Relaxed surfaces of S5Ge2Li12 (R-3m)

Miller indices refer to the conventional cell with roughly a = 4.0 Å, c = 66.0 Å. A slab's termination, or an adsorbate's site, needn't be the most stable one. Unless it was free, the lattice is the bulk crystal's, which may come from another functional.

A (0001) slab (2 Ge, 12 Li and 5 S atoms), relaxed in r2SCAN with the first 9 atoms held:
19
Lattice="4.0022 0 0 -2.0011 3.466 0 0 0 34.3494" pbc="T T F"
Li 0 0 11.972
Li 0 2.311 13.62
S 0 0 14.439
Li 2.001 1.155 15.297
Li 0 0 16.858
Ge 2.001 1.155 18.229
Ge 0 0 19.413
Li 2.001 1.155 20.784
Li 0 0 22.346
Li 0 0 7.168
S 2.001 1.155 7.835
Li 0 2.311 8.696
Li 2.001 1.155 10.315
S 0 2.311 11.15
S 2.001 1.155 23.202
Li 0 2.311 24.031
Li 2.001 1.155 25.656
S 0 2.311 26.514
Li 0 0 27.181

A (01-15) slab (8 Ge, 48 Li and 20 S atoms), relaxed in r2SCAN:
76
Lattice="4.0022 0 0 2.0011 22.6782 0 0 0 27.0279" pbc="T T F"
Li 4.002 7.242 7.214
Li 2.001 3.683 7.369
Li 4.002 0.203 7.659
S 2.001 6.046 7.881
Li 4.002 19.406 7.953
S 4.002 2.573 8.133
Ge 4.002 9.872 8.113
Li 2.001 15.929 8.246
Li 4.002 12.501 8.412
S 4.002 21.777 8.424
Li 2.001 8.324 8.708
S 2.001 18.304 8.72
Li 4.002 4.96 8.792
S 4.002 14.828 9.024
Li 2.001 1.486 9.078
Ge 2.001 10.927 9.252
Li 2.001 20.693 9.375
Li 4.002 17.222 9.671
Li 2.001 13.73 9.973
Li 2.001 6.203 10.338
Li 4.002 2.769 10.594
Li 4.002 21.989 10.89
S 4.002 5.154 11.25
Ge 2.001 9.17 11.196
Li 2.001 18.525 11.185
S 2.001 1.691 11.53
Li 4.002 15.055 11.482
Li 4.002 7.522 11.809
Li 2.001 11.656 11.845
S 2.001 20.905 11.824
S 4.002 17.439 12.12
Li 2.001 4.055 12.164
Li 4.002 0.605 12.449
S 2.001 13.978 12.425
Ge 4.002 10.029 12.607
Li 4.002 19.821 12.744
Li 2.001 16.367 13.039
Li 4.002 12.873 13.343
Li 4.002 5.391 13.684
Li 2.001 1.897 13.989
Li 2.001 21.121 14.284
Ge 4.002 8.235 14.421
S 2.001 4.285 14.602
Li 4.002 17.659 14.579
S 4.002 0.825 14.908
Li 2.001 14.208 14.864
Li 2.001 6.608 15.183
Li 4.002 10.742 15.219
S 4.002 20.037 15.203
Li 4.002 3.209 15.546
S 2.001 16.573 15.498
Ge 2.001 9.094 15.832
S 4.002 13.11 15.778
Li 4.002 22.417 15.843
Li 2.001 18.953 16.138
Li 4.002 15.494 16.434
Li 2.001 12.06 16.69
Li 2.001 4.534 17.055
Li 4.002 1.041 17.357
Li 4.002 20.249 17.653
Ge 2.001 7.336 17.775
Li 2.001 16.778 17.95
S 4.002 3.435 18.004
Li 4.002 13.304 18.236
Li 2.001 9.94 18.32
S 4.002 22.638 18.308
Li 4.002 5.763 18.616
S 2.001 19.165 18.604
Li 2.001 2.335 18.782
Ge 4.002 8.392 18.915
S 4.002 15.691 18.895
S 2.001 12.218 19.147
Li 2.001 21.536 19.075
Li 4.002 18.061 19.369
Li 2.001 14.581 19.659
Li 4.002 11.021 19.814

A (0001) slab (2 Ge, 12 Li and 5 S atoms), relaxed in r2SCAN with the first 10 atoms held:
19
Lattice="4.0022 0 0 -2.0011 3.466 0 0 0 34.3428" pbc="T T F"
Ge 0 2.311 11.64
Ge 2.001 1.155 12.823
Li 0 2.311 14.194
Li 2.001 1.155 15.756
S 0 2.311 16.613
Li 0 0 17.433
Li 0 2.311 19.08
S 0 0 19.903
Li 2.001 1.155 20.73
Li 0 0 22.37
Li 0 0 7.174
S 2.001 1.155 7.834
Li 0 2.311 8.725
Li 2.001 1.155 10.266
S 2.001 1.155 23.195
Li 0 2.311 24.03
Li 2.001 1.155 25.649
S 0 2.311 26.51
Li 0 0 27.177

A (01-18) slab (8 Ge, 48 Li and 20 S atoms), relaxed in r2SCAN with the first 29 atoms held:
76
Lattice="4.0022 0 0 0 23.7983 0 0 0 27.1748" pbc="T T F"
S 0 15.722 11.398
S 2.001 19.205 11.612
Li 2.001 7.519 11.702
S 0 22.685 11.825
Li 0 11.031 11.928
Li 2.001 14.512 12.142
Ge 2.001 2.828 12.233
Li 0 17.995 12.356
Li 2.001 21.481 12.572
Li 0 1.116 12.765
Li 2.001 5.182 13.225
Li 0 8.615 13.418
Li 2.001 12.102 13.634
Ge 0 3.47 13.757
Li 0 15.585 13.848
Li 2.001 19.066 14.061
S 2.001 7.411 14.164
Li 0 22.578 14.288
S 0 10.892 14.377
S 2.001 14.375 14.592
S 0 17.859 14.806
Li 0 6.173 14.896
S 2.001 21.339 15.019
Li 2.001 9.685 15.122
Li 0 13.165 15.336
Ge 0 1.482 15.427
Li 2.001 16.649 15.55
Li 0 20.135 15.766
Li 2.001 23.568 15.959
Li 0 11.403 7.095
Li 2.001 14.834 7.355
Li 0 18.291 7.563
S 2.001 10.219 7.763
Li 2.001 21.746 7.759
Li 0 1.468 8.047
S 0 13.662 7.96
S 2.001 17.109 8.169
Li 0 9.122 8.417
S 0 20.564 8.379
S 2.001 0.214 8.58
Li 2.001 12.418 8.725
Li 0 15.888 8.945
Li 2.001 19.349 9.158
Ge 0 3.975 9.267
Li 0 22.819 9.353
Li 2.001 2.346 9.66
Li 0 6.43 10.151
Li 2.001 9.992 10.159
Li 0 13.457 10.412
Ge 2.001 4.82 10.578
Li 2.001 16.932 10.631
Li 0 20.404 10.841
S 0 8.703 10.907
Li 2.001 0.068 11.053
S 2.001 12.237 11.2
Li 0 3.839 16.463
Li 2.001 7.315 16.588
Li 0 10.764 16.82
Ge 2.001 2.12 16.991
Li 2.001 14.235 17.032
Li 0 17.705 17.247
S 0 6.092 17.366
Li 2.001 21.191 17.455
S 2.001 9.547 17.604
S 0 13.019 17.818
Li 2.001 4.955 17.97
S 2.001 16.499 18.032
Li 0 8.367 18.21
S 0 19.978 18.239
Li 2.001 11.828 18.417
Ge 2.001 0.052 18.566
Li 0 15.297 18.63
Li 2.001 18.77 18.851
Li 0 22.167 19.176
Li 2.001 2.458 19.7
Ge 0 0.934 19.836

A (01-12) slab (6 Ge, 36 Li and 15 S atoms), relaxed in r2SCAN with the first 25 atoms held:
57
Lattice="4.0022 0 0 0 22.0515 0 0 0 26.2884" pbc="T T F"
Li 2.001 12.494 11.052
Li 0 3.609 11.278
S 2.001 14.899 11.305
S 0 6.063 11.536
Li 2.001 17.353 11.564
Li 0 8.468 11.79
Li 2.001 0.216 12.082
Ge 0 11.009 12.057
S 2.001 2.67 12.34
Li 0 13.926 12.365
Li 2.001 5.127 12.599
Li 0 18.872 12.886
S 0 21.325 13.144
Li 0 1.727 13.403
Li 2.001 15.472 13.689
Li 0 6.673 13.924
S 2.001 17.929 13.948
Ge 0 9.59 14.231
Li 2.001 20.383 14.207
Li 0 12.13 14.499
Li 2.001 3.246 14.725
S 0 14.536 14.752
S 2.001 5.7 14.983
Li 0 16.989 15.011
Li 2.001 8.105 15.236
Li 0 7.349 7.262
Li 2.001 3.914 7.928
S 2.001 6.306 8.062
Ge 0 10.096 8.127
Li 2.001 8.66 8.44
Ge 2.001 11.507 8.663
Li 0 0.571 8.753
S 0 2.976 8.876
Li 0 5.409 9.162
Li 2.001 19.24 9.547
S 2.001 21.662 9.679
Li 2.001 2.058 9.968
Li 0 15.805 10.299
Li 2.001 6.958 10.472
S 0 18.279 10.485
Ge 2.001 9.894 10.807
Li 0 20.722 10.758
Ge 2.001 10.698 15.362
Li 0 21.892 15.52
Li 2.001 13.516 15.669
S 0 2.298 15.832
Li 0 4.735 15.926
Li 2.001 18.494 16.308
S 2.001 20.932 16.644
Li 2.001 1.322 16.738
Li 0 15.073 17.046
S 0 17.503 17.453
Li 0 19.967 17.543
Li 2.001 11.626 17.7
S 2.001 14.051 18.247
Li 2.001 16.558 18.311
Li 0 13.541 19.306

A (01-18) slab (16 Ge, 96 Li and 40 S atoms), relaxed in r2SCAN:
152
Lattice="8.0044 0 0 4.0022 23.7983 0 0 0 26.3758" pbc="T T F"
Li 7.978 11.63 6.753
Li 2.046 8.507 7.344
Li 5.939 8.508 7.346
Li 3.996 4.989 7.523
Li 7.998 4.998 7.508
Li 3.995 12.421 7.476
Li 1.995 1.489 7.698
Li 6 1.488 7.701
S 7.992 9.579 7.914
Ge 6.78 13.574 7.899
Ge 9.197 13.571 7.857
Li 3.998 21.767 7.891
Li 8.002 21.778 7.908
S 3.993 9.85 7.961
S 2.011 6.2 8.12
S 5.979 6.199 8.12
Li 6.036 18.207 8.147
Li 9.971 18.217 8.107
S 3.997 2.692 8.3
S 7.999 2.703 8.297
S 5.996 22.988 8.484
S 10.005 22.987 8.491
Li 1.865 10.92 8.723
Li 6.117 10.928 8.739
S 3.998 19.456 8.692
S 8.006 19.492 8.739
Li 3.994 7.428 8.933
Li 7.996 7.367 8.899
Li 1.999 3.909 9.093
Li 5.994 3.908 9.094
Ge 9.916 15.578 9.195
Li 3.998 0.408 9.273
Li 8.001 0.409 9.272
Ge 6.093 15.593 9.261
Li 5.995 20.692 9.476
Li 10.009 20.692 9.484
Li 3.984 17.239 9.687
Li 8.028 17.345 9.847
Li 3.995 9.832 10.394
Li 7.996 9.769 10.417
Li 9.918 13.269 10.444
Li 6.081 13.293 10.491
Li 1.999 6.317 10.593
Li 5.992 6.316 10.593
Ge 3.975 14.878 10.684
Li 3.997 2.83 10.771
Li 8 2.834 10.769
Ge 8.036 15.051 10.88
Li 5.997 23.146 10.947
Li 10.005 23.147 10.954
S 1.982 10.991 11.198
S 6.009 10.999 11.208
Li 3.991 19.616 11.167
Li 8.008 19.669 11.236
S 3.996 7.535 11.369
S 7.997 7.515 11.37
S 1.997 4.042 11.547
S 5.997 4.04 11.549
S 3.998 0.557 11.725
S 8.002 0.561 11.725
Li 3.989 12.185 11.925
S 5.988 20.878 11.913
S 10.013 20.88 11.938
Li 8.008 12.172 11.988
Li 1.996 8.719 12.138
Li 5.995 8.721 12.139
Li 3.998 5.249 12.31
Li 7.999 5.244 12.311
Ge 3.98 16.895 12.346
Li 1.997 1.767 12.488
Li 5.999 1.763 12.487
Ge 8.02 17 12.495
Li 3.997 22.09 12.663
Li 8.002 22.093 12.665
Li 5.979 18.635 12.864
Li 10.025 18.673 12.94
Li 3.974 14.545 13.386
Li 8.019 14.582 13.462
Li 1.997 11.128 13.663
Li 5.996 11.125 13.66
Li 3.997 7.656 13.839
Li 7.999 7.652 13.838
Ge 5.979 16.218 13.83
Li 1.997 4.176 14.014
Li 5.999 4.171 14.015
Ge 10.018 16.322 13.979
Li 4.001 0.699 14.187
Li 8 0.701 14.188
Li 5.99 21.045 14.337
S 3.985 12.338 14.387
S 8.01 12.34 14.412
Li 10.01 21.032 14.4
S 1.995 8.858 14.6
S 5.999 8.863 14.601
S 3.999 5.38 14.777
S 7.999 5.378 14.779
S 1.999 1.904 14.956
S 6 1.884 14.957
Li 5.991 13.548 15.089
S 4.012 22.227 15.128
S 7.989 22.219 15.118
Li 10.007 13.602 15.159
Li 3.994 10.071 15.372
Li 8.002 10.072 15.378
Ge 5.962 18.166 15.446
Li 1.996 6.586 15.556
Li 5.999 6.589 15.555
Ge 10.023 18.34 15.642
Li 4.004 3.103 15.732
Li 7.997 3.103 15.733
Li 7.917 19.925 15.835
Li 4.08 19.949 15.881
Li 6.002 23.449 15.909
Li 10.004 23.386 15.931
Li 5.97 15.873 16.479
Li 10.015 15.979 16.639
Li 3.99 12.526 16.841
Li 8.003 12.526 16.85
Li 1.995 9.011 17.054
Li 5.999 9.012 17.052
Ge 4.082 17.64 17.131
Ge 7.905 17.625 17.065
Li 4.002 5.511 17.232
Li 7.997 5.511 17.232
Li 6.002 1.992 17.392
Li 2 2.052 17.427
S 5.993 13.725 17.586
S 10 13.761 17.633
Li 4.129 22.298 17.603
Li 7.881 22.29 17.587
S 3.993 10.231 17.834
S 8.002 10.23 17.841
S 1.997 6.717 18.029
S 5.999 6.728 18.026
S 4.017 3.221 18.205
S 7.985 3.22 18.206
Li 4.027 15 18.218
Li 7.962 15.011 18.179
Li 5.996 11.44 18.418
Li 1.996 11.451 18.435
Ge 7.219 19.644 18.426
S 10.006 23.368 18.365
S 6.006 23.639 18.411
Ge 4.802 19.647 18.469
Li 3.996 7.931 18.625
Li 8.001 7.931 18.628
Li 1.998 4.422 18.817
Li 6 4.431 18.803
Li 10.003 20.797 18.85
Li 4.057 0.912 18.98
Li 7.95 0.912 18.981
Li 6.02 21.588 19.572
